Relaxed structures from a DFT study of B on Si's site at the 30° Shockley partial in Si (Fd-3m)

They can include metastable forms and reference structures, such as a clean host or a free molecule. Learned potentials proposed many of the starting structures, and made any amorphous part.

The defect in the dipole's cell (BSi575, charge +1), relaxed in r2SCAN:
576
Lattice="20.5541 -18.8822 0.9265 19.5229 18.8822 -0.7957 0 0 15.3992" pbc="T T T"
Si 11.99 9.031 -0.32
Si 16.5 5.89 -0.152
Si 25.392 6.667 -0.171
Si 25.366 9.015 -0.184
Si 14.23 9.813 -0.203
Si 27.58 9.798 -0.248
Si 14.254 12.182 -0.18
Si 16.554 3.532 -0.085
Si 23.256 3.529 -0.056
Si 23.181 5.882 -0.123
Si 18.727 6.667 -0.123
Si 18.706 9.025 -0.14
Si 20.931 9.805 -0.136
Si 20.938 12.164 -0.108
Si 23.158 12.947 -0.135
Si 16.496 12.955 -0.119
Si 23.193 15.305 -0.067
Si 21.039 2.744 -0.04
Si 16.553 15.316 -0.04
Si 18.796 16.107 -0.02
Si 12.378 -0.412 0.14
Si 18.922 -0.394 0.083
Si 14.552 0.389 0.068
Si 21.13 0.388 0.065
Si 12.422 -2.78 0.266
Si 25.764 -2.741 0.254
Si 28.089 -6.656 0.403
Si 10.289 -6.04 0.437
Si 10.283 -3.73 0.435
Si 30.325 -3.439 0.447
Si 30.323 -5.831 0.504
Si 8.053 -6.746 0.56
Si 5.877 -2.775 0.667
Si 32.589 -2.697 0.834
Si 5.952 -0.393 0.844
Si 3.785 0.41 0.939
Si 39.546 -0.406 1.067
Si 37.353 0.399 1.125
Si 4.06 2.765 1.163
Si 6.328 3.532 1.24
Si 32.799 -0.35 1.288
Si 6.375 5.897 1.319
Si 33.024 3.602 1.474
Si 33.125 5.937 1.502
Si 8.625 6.651 1.518
Si 10.874 9.844 1.578
Si 9.185 -0.625 1.714
Si 10.948 2.695 1.679
Si 13.134 5.881 1.679
Si 26.52 5.89 1.737
Si 28.735 6.664 1.663
Si 15.354 9.033 1.735
Si 28.7 9.011 1.652
Si 24.257 9.795 1.75
Si 13.174 3.518 1.761
Si 26.608 3.541 1.827
Si 19.846 5.882 1.811
Si 15.366 6.669 1.758
Si 22.065 6.661 1.802
Si 22.04 9.016 1.786
Si 17.587 9.81 1.781
Si 24.255 12.146 1.773
Si 17.603 12.172 1.81
Si 19.833 12.953 1.825
Si 24.496 0.397 1.946
Si 17.685 2.746 1.863
Si 24.396 2.751 1.871
Si 30.773 2.976 1.881
Si 19.906 3.525 1.87
Si 19.884 15.312 1.901
Si 22.11 16.107 1.879
Si 15.598 -0.4 2.042
Si 22.287 -0.394 1.98
Si 28.839 -0.366 1.954
Si 11.245 0.369 2.037
Si 17.805 0.391 2.004
Si 17.953 -16.114 2.103
Si 20.179 -15.319 2.078
Si 20.184 -3.531 2.114
Si 15.726 -2.755 2.129
Si 22.404 -2.748 2.12
Si 20.237 -12.961 2.156
Si 15.812 -12.163 2.211
Si 22.467 -12.178 2.169
Si 15.818 -9.814 2.236
Si 22.487 -9.816 2.199
Si 18.034 -9.028 2.197
Si 24.72 -9.037 2.245
Si 18.017 -6.673 2.182
Si 24.712 -6.673 2.223
Si 13.569 -5.91 2.245
Si 20.236 -5.888 2.172
Si 13.526 -3.555 2.193
Si 26.908 -3.519 2.22
Si 26.942 -5.884 2.302
Si 9.169 -2.884 2.326
Si 29.128 -2.693 2.302
Si 30.879 0.659 2.276
Si 29.199 -9.849 2.401
Si 11.386 -9.075 2.355
Si 11.374 -6.736 2.373
Si 31.447 -6.655 2.462
Si 6.945 -5.962 2.498
Si 6.961 -3.622 2.543
Si 33.694 -5.895 2.66
Si 33.734 -3.528 2.741
Si 7.255 0.367 2.694
Si 36.004 -2.768 2.816
Si 2.714 -0.405 2.856
Si 0.521 0.4 2.912
Si 36.276 -0.414 3.04
Si 34.111 0.397 3.138
Si 7.475 2.707 3.149
Si 34.18 2.778 3.317
Si 31.969 6.663 3.431
Si 9.746 3.435 3.535
Si 29.789 5.736 3.547
Si 9.751 5.827 3.476
Si 11.99 9.032 3.531
B 29.79 3.71 3.551
Si 11.986 6.651 3.577
Si 14.228 9.817 3.648
Si 27.589 9.8 3.585
Si 14.318 2.738 3.728
Si 27.903 2.881 3.699
Si 16.494 5.886 3.699
Si 23.192 5.882 3.723
Si 18.722 6.665 3.726
Si 25.407 6.665 3.672
Si 18.705 9.025 3.709
Si 25.373 9.016 3.663
Si 20.93 9.806 3.713
Si 14.247 12.188 3.672
Si 20.944 12.166 3.74
Si 23.167 12.949 3.712
Si 16.49 12.957 3.737
Si 27.742 0.487 3.841
Si 21.038 2.744 3.802
Si 16.546 3.526 3.767
Si 23.251 3.526 3.778
Si 16.542 15.319 3.818
Si 23.215 15.309 3.778
Si 18.782 16.108 3.837
Si 18.96 -0.395 3.92
Si 25.571 -0.357 3.914
Si 14.44 0.386 3.949
Si 21.167 0.389 3.899
Si 21.267 -16.114 4
Si 16.867 -15.313 4.045
Si 23.51 -15.321 4.02
Si 19.058 -2.752 4.027
Si 12.226 -0.428 4.046
Si 16.915 -12.956 4.118
Si 23.574 -12.96 4.098
Si 19.134 -12.17 4.088
Si 19.147 -9.811 4.118
Si 21.372 -9.028 4.12
Si 21.358 -6.667 4.105
Si 16.897 -5.901 4.107
Si 23.586 -5.884 4.132
Si 16.847 -3.544 4.053
Si 23.544 -3.522 4.066
Si 12.415 -2.775 4.122
Si 25.767 -2.715 4.106
Si 25.816 -12.185 4.161
Si 12.486 -9.879 4.249
Si 25.844 -9.817 4.183
Si 14.693 -9.054 4.168
Si 14.685 -6.697 4.158
Si 28.084 -9.036 4.299
Si 28.093 -6.656 4.251
Si 10.245 -5.918 4.292
Si 30.33 -5.834 4.349
Si 10.224 -3.557 4.298
Si 30.341 -3.446 4.287
Si 8.047 -6.735 4.406
Si 5.918 -2.794 4.509
Si 6.131 -0.431 4.632
Si 32.619 -2.715 4.661
Si 3.922 0.392 4.742
Si 30.923 0.654 4.721
Si 32.966 -0.381 5.034
Si 39.485 -0.406 4.955
Si 37.288 0.399 5.024
Si 4.079 2.757 5.003
Si 6.342 3.521 5.074
Si 30.801 2.967 5.163
Si 33.06 3.606 5.237
Si 6.384 5.89 5.16
Si 33.133 5.941 5.321
Si 8.629 6.648 5.363
Si 10.873 9.845 5.429
Si 10.921 2.682 5.544
Si 13.125 5.871 5.532
Si 28.728 6.665 5.457
Si 28.698 9.011 5.488
Si 13.158 3.502 5.615
Si 26.61 3.539 5.589
Si 26.516 5.89 5.598
Si 15.36 6.662 5.608
Si 22.067 6.661 5.645
Si 15.352 9.027 5.582
Si 22.039 9.016 5.634
Si 17.587 9.805 5.63
Si 24.256 9.793 5.596
Si 24.25 12.143 5.626
Si 28.996 -0.344 5.691
Si 17.689 2.747 5.709
Si 24.394 2.753 5.695
Si 19.908 3.527 5.714
Si 19.848 5.883 5.657
Si 17.607 12.167 5.656
Si 19.837 12.952 5.671
Si 19.892 15.311 5.743
Si 22.12 16.108 5.719
Si 15.633 -0.4 5.846
Si 17.831 0.393 5.824
Si 24.46 0.399 5.829
Si 20.168 -15.318 5.936
Si 22.261 -0.395 5.854
Si 17.939 -16.114 5.96
Si 20.233 -12.959 6.009
Si 22.463 -12.173 6.022
Si 22.488 -9.811 6.049
Si 18.036 -9.026 6.046
Si 18.015 -6.672 6.035
Si 20.234 -5.889 6.023
Si 13.533 -3.56 6.04
Si 20.181 -3.532 5.965
Si 15.731 -2.756 5.969
Si 22.4 -2.749 5.971
Si 11.089 0.35 5.986
Si 15.817 -12.158 6.052
Si 15.82 -9.81 6.083
Si 24.721 -9.03 6.096
Si 24.719 -6.665 6.071
Si 13.574 -5.914 6.085
Si 26.952 -5.872 6.146
Si 26.926 -3.503 6.063
Si 29.158 -2.677 6.135
Si 29.2 -9.851 6.25
Si 11.385 -9.079 6.172
Si 11.377 -6.741 6.171
Si 31.443 -6.654 6.315
Si 9.143 -2.874 6.303
Si 6.938 -5.965 6.351
Si 6.943 -3.626 6.423
Si 33.687 -5.893 6.518
Si 33.723 -3.523 6.602
Si 7.089 0.395 6.647
Si 35.986 -2.762 6.676
Si 2.775 -0.404 6.653
Si 0.579 0.4 6.722
Si 36.143 -0.398 6.936
Si 9.141 -0.621 6.957
Si 33.933 0.422 7.048
Si 7.445 2.725 7.02
Si 34.108 2.785 7.153
Si 29.866 3.538 7.31
Si 9.744 5.832 7.33
Si 32.024 6.707 7.269
Si 9.73 3.444 7.392
Si 29.822 5.894 7.381
Si 11.982 6.651 7.428
Si 11.99 9.031 7.38
Si 27.579 9.798 7.42
Si 27.672 2.777 7.547
Si 16.499 5.89 7.547
Si 25.392 6.665 7.52
Si 25.367 9.014 7.512
Si 14.23 9.812 7.496
Si 14.254 12.181 7.517
Si 27.86 0.429 7.631
Si 14.332 2.738 7.574
Si 21.039 2.744 7.647
Si 16.554 3.532 7.614
Si 23.256 3.529 7.614
Si 23.18 5.882 7.573
Si 18.726 6.667 7.575
Si 18.706 9.026 7.559
Si 20.931 9.805 7.562
Si 20.938 12.164 7.592
Si 23.158 12.947 7.563
Si 16.496 12.954 7.581
Si 23.193 15.305 7.632
Si 25.647 -0.389 7.73
Si 16.554 15.315 7.658
Si 18.796 16.107 7.68
Si 21.281 -16.114 7.842
Si 12.378 -0.412 7.839
Si 18.921 -0.394 7.78
Si 14.552 0.389 7.767
Si 21.129 0.389 7.759
Si 16.822 -15.321 7.891
Si 23.521 -15.323 7.86
Si 23.579 -12.962 7.942
Si 19.123 -12.177 7.939
Si 16.843 -3.536 7.904
Si 23.538 -3.531 7.913
Si 19.053 -2.749 7.878
Si 16.9 -12.962 7.967
Si 25.822 -12.191 8.005
Si 19.143 -9.817 7.967
Si 25.845 -9.821 8.03
Si 14.704 -9.037 8.017
Si 21.368 -9.033 7.971
Si 14.682 -6.685 8.009
Si 21.357 -6.672 7.953
Si 16.894 -5.892 7.958
Si 23.584 -5.891 7.98
Si 12.422 -2.78 7.964
Si 25.765 -2.74 7.951
Si 12.491 -9.828 8.096
Si 28.083 -9.038 8.148
Si 28.089 -6.656 8.101
Si 10.289 -6.04 8.133
Si 10.283 -3.731 8.133
Si 30.327 -3.441 8.142
Si 8.053 -6.747 8.246
Si 30.323 -5.833 8.203
Si 5.877 -2.775 8.367
Si 32.596 -2.715 8.531
Si 5.952 -0.393 8.544
Si 3.785 0.411 8.638
Si 39.545 -0.406 8.766
Si 37.351 0.398 8.822
Si 4.057 2.765 8.864
Si 6.327 3.531 8.941
Si 32.814 -0.376 8.987
Si 6.375 5.897 9.019
Si 33.103 3.604 9.137
Si 33.126 5.943 9.183
Si 8.624 6.65 9.217
Si 30.892 2.874 9.323
Si 28.707 6.708 9.307
Si 28.689 9.045 9.331
Si 10.874 9.842 9.278
Si 9.185 -0.625 9.413
Si 10.95 2.695 9.379
Si 13.135 5.881 9.379
Si 26.508 5.894 9.439
Si 15.354 9.033 9.435
Si 24.258 9.796 9.446
Si 13.175 3.517 9.461
Si 26.561 3.541 9.483
Si 19.845 5.882 9.509
Si 15.366 6.669 9.457
Si 22.064 6.661 9.498
Si 22.04 9.016 9.484
Si 17.588 9.81 9.481
Si 24.255 12.146 9.471
Si 17.604 12.171 9.51
Si 19.834 12.953 9.525
Si 28.832 -0.376 9.642
Si 24.488 0.392 9.638
Si 17.688 2.746 9.56
Si 24.361 2.747 9.552
Si 19.91 3.526 9.563
Si 19.884 15.312 9.601
Si 22.11 16.107 9.579
Si 15.599 -0.398 9.74
Si 22.28 -0.397 9.677
Si 11.245 0.368 9.736
Si 17.806 0.392 9.702
Si 17.94 -16.114 9.792
Si 20.17 -15.32 9.774
Si 20.182 -3.533 9.812
Si 15.727 -2.754 9.827
Si 22.401 -2.752 9.817
Si 20.234 -12.962 9.855
Si 15.815 -12.161 9.907
Si 22.465 -12.179 9.869
Si 15.82 -9.81 9.933
Si 22.485 -9.818 9.898
Si 18.036 -9.028 9.895
Si 24.718 -9.039 9.944
Si 18.017 -6.672 9.881
Si 24.71 -6.676 9.922
Si 13.571 -5.907 9.943
Si 20.235 -5.89 9.87
Si 13.527 -3.553 9.891
Si 26.905 -3.524 9.918
Si 11.389 -9.07 10.049
Si 26.941 -5.888 10
Si 9.17 -2.885 10.024
Si 29.128 -2.702 10
Si 30.889 0.622 9.969
Si 29.199 -9.85 10.101
Si 11.375 -6.732 10.07
Si 31.447 -6.657 10.161
Si 6.947 -5.967 10.191
Si 6.962 -3.626 10.24
Si 33.696 -5.904 10.361
Si 33.74 -3.539 10.44
Si 7.255 0.366 10.394
Si 36.007 -2.773 10.516
Si 2.713 -0.405 10.556
Si 0.52 0.4 10.611
Si 36.282 -0.419 10.741
Si 34.115 0.381 10.839
Si 7.475 2.707 10.849
Si 34.185 2.761 11.018
Si 32.027 6.711 11.13
Si 9.746 3.435 11.234
Si 9.751 5.827 11.176
Si 29.787 6.014 11.248
Si 11.99 9.032 11.231
Si 29.8 3.705 11.251
Si 11.986 6.65 11.277
Si 14.228 9.816 11.349
Si 27.586 9.805 11.285
Si 14.322 2.738 11.427
Si 27.657 2.768 11.415
Si 16.495 5.886 11.398
Si 23.186 5.882 11.423
Si 18.723 6.664 11.426
Si 25.398 6.672 11.372
Si 18.706 9.024 11.408
Si 25.37 9.022 11.363
Si 20.932 9.805 11.412
Si 14.248 12.187 11.375
Si 20.945 12.165 11.439
Si 23.168 12.949 11.411
Si 16.49 12.956 11.437
Si 27.703 0.401 11.542
Si 21.034 2.744 11.502
Si 16.551 3.527 11.467
Si 23.245 3.527 11.477
Si 16.542 15.317 11.521
Si 23.215 15.308 11.477
Si 18.782 16.107 11.537
Si 18.96 -0.393 11.619
Si 25.529 -0.398 11.613
Si 14.441 0.387 11.648
Si 21.167 0.389 11.599
Si 21.258 -16.114 11.7
Si 16.868 -15.317 11.747
Si 23.504 -15.322 11.72
Si 19.06 -2.749 11.727
Si 12.227 -0.428 11.746
Si 16.91 -12.959 11.818
Si 23.572 -12.961 11.798
Si 19.131 -12.174 11.788
Si 19.144 -9.815 11.818
Si 21.368 -9.034 11.82
Si 21.352 -6.675 11.804
Si 16.904 -5.893 11.806
Si 23.578 -5.897 11.832
Si 16.85 -3.538 11.752
Si 23.528 -3.539 11.765
Si 12.416 -2.775 11.822
Si 25.749 -2.745 11.806
Si 25.815 -12.186 11.861
Si 12.507 -9.839 11.948
Si 25.842 -9.818 11.883
Si 14.712 -9.032 11.867
Si 14.693 -6.681 11.857
Si 28.083 -9.038 11.999
Si 28.092 -6.658 11.951
Si 10.246 -5.918 11.992
Si 30.33 -5.839 12.049
Si 10.224 -3.556 11.998
Si 30.341 -3.451 11.988
Si 8.046 -6.731 12.105
Si 5.92 -2.799 12.209
Si 6.131 -0.434 12.332
Si 32.624 -2.733 12.361
Si 3.922 0.391 12.442
Si 30.933 0.62 12.429
Si 32.98 -0.405 12.738
Si 39.486 -0.406 12.656
Si 37.289 0.397 12.727
Si 4.078 2.756 12.701
Si 6.342 3.521 12.773
Si 6.383 5.89 12.86
Si 33.123 3.608 12.965
Si 33.133 5.946 13.038
Si 30.923 2.864 13.117
Si 8.629 6.648 13.063
Si 10.873 9.844 13.129
Si 10.922 2.682 13.243
Si 13.126 5.871 13.232
Si 28.704 6.712 13.214
Si 28.689 9.048 13.208
Si 13.16 3.502 13.315
Si 26.555 3.545 13.344
Si 26.503 5.897 13.296
Si 15.36 6.661 13.308
Si 22.067 6.661 13.348
Si 15.353 9.026 13.283
Si 22.04 9.016 13.335
Si 17.587 9.805 13.33
Si 24.257 9.795 13.299
Si 24.25 12.144 13.327
Si 28.987 -0.355 13.399
Si 17.693 2.748 13.411
Si 24.356 2.747 13.414
Si 19.913 3.527 13.419
Si 19.848 5.883 13.357
Si 17.608 12.167 13.357
Si 19.838 12.951 13.371
Si 19.893 15.311 13.443
Si 22.12 16.107 13.419
Si 15.635 -0.399 13.547
Si 17.833 0.393 13.525
Si 24.452 0.392 13.536
Si 20.161 -15.319 13.64
Si 22.253 -0.399 13.556
Si 17.929 -16.115 13.671
Si 20.23 -12.96 13.709
Si 22.461 -12.174 13.722
Si 22.486 -9.813 13.75
Si 18.037 -9.027 13.747
Si 18.015 -6.672 13.735
Si 20.233 -5.891 13.723
Si 13.534 -3.557 13.74
Si 20.178 -3.534 13.665
Si 15.733 -2.754 13.67
Si 22.396 -2.753 13.672
Si 11.09 0.349 13.685
Si 15.82 -12.158 13.756
Si 15.821 -9.808 13.785
Si 24.72 -9.033 13.796
Si 24.716 -6.668 13.772
Si 13.576 -5.91 13.786
Si 26.951 -5.877 13.847
Si 26.919 -3.509 13.764
Si 29.155 -2.687 13.836
Si 11.389 -9.073 13.878
Si 11.378 -6.735 13.873
Si 29.2 -9.851 13.95
Si 31.443 -6.655 14.017
Si 9.144 -2.875 14.004
Si 6.941 -5.97 14.056
Si 6.945 -3.629 14.125
Si 33.687 -5.893 14.221
Si 33.722 -3.523 14.311
Si 7.09 0.395 14.346
Si 35.985 -2.761 14.377
Si 2.776 -0.405 14.353
Si 0.58 0.4 14.422
Si 36.143 -0.397 14.638
Si 9.141 -0.622 14.657
Si 7.445 2.725 14.718
Si 33.934 0.425 14.753
Si 34.107 2.788 14.906
Si 9.744 5.832 15.03
Si 32.025 6.707 14.987
Si 9.73 3.444 15.09
Si 29.823 5.894 15.102
Si 11.982 6.651 15.128
Si 29.872 3.538 15.163
Si 27.859 0.427 15.342
Si 14.332 2.737 15.274
Si 27.671 2.775 15.267
Si 25.646 -0.39 15.433
Si 21.282 -16.114 15.542
Si 16.823 -15.321 15.615
Si 23.523 -15.323 15.559
Si 23.58 -12.962 15.641
Si 19.124 -12.177 15.641
Si 16.843 -3.536 15.605
Si 23.537 -3.531 15.613
Si 19.053 -2.75 15.58
Si 16.901 -12.962 15.673
Si 25.822 -12.191 15.705
Si 19.143 -9.817 15.669
Si 25.845 -9.821 15.731
Si 14.705 -9.037 15.72
Si 21.368 -9.033 15.671
Si 14.682 -6.685 15.711
Si 21.357 -6.673 15.654
Si 16.894 -5.892 15.659
Si 23.584 -5.891 15.681
Si 12.492 -9.828 15.801
Si 28.083 -9.037 15.848
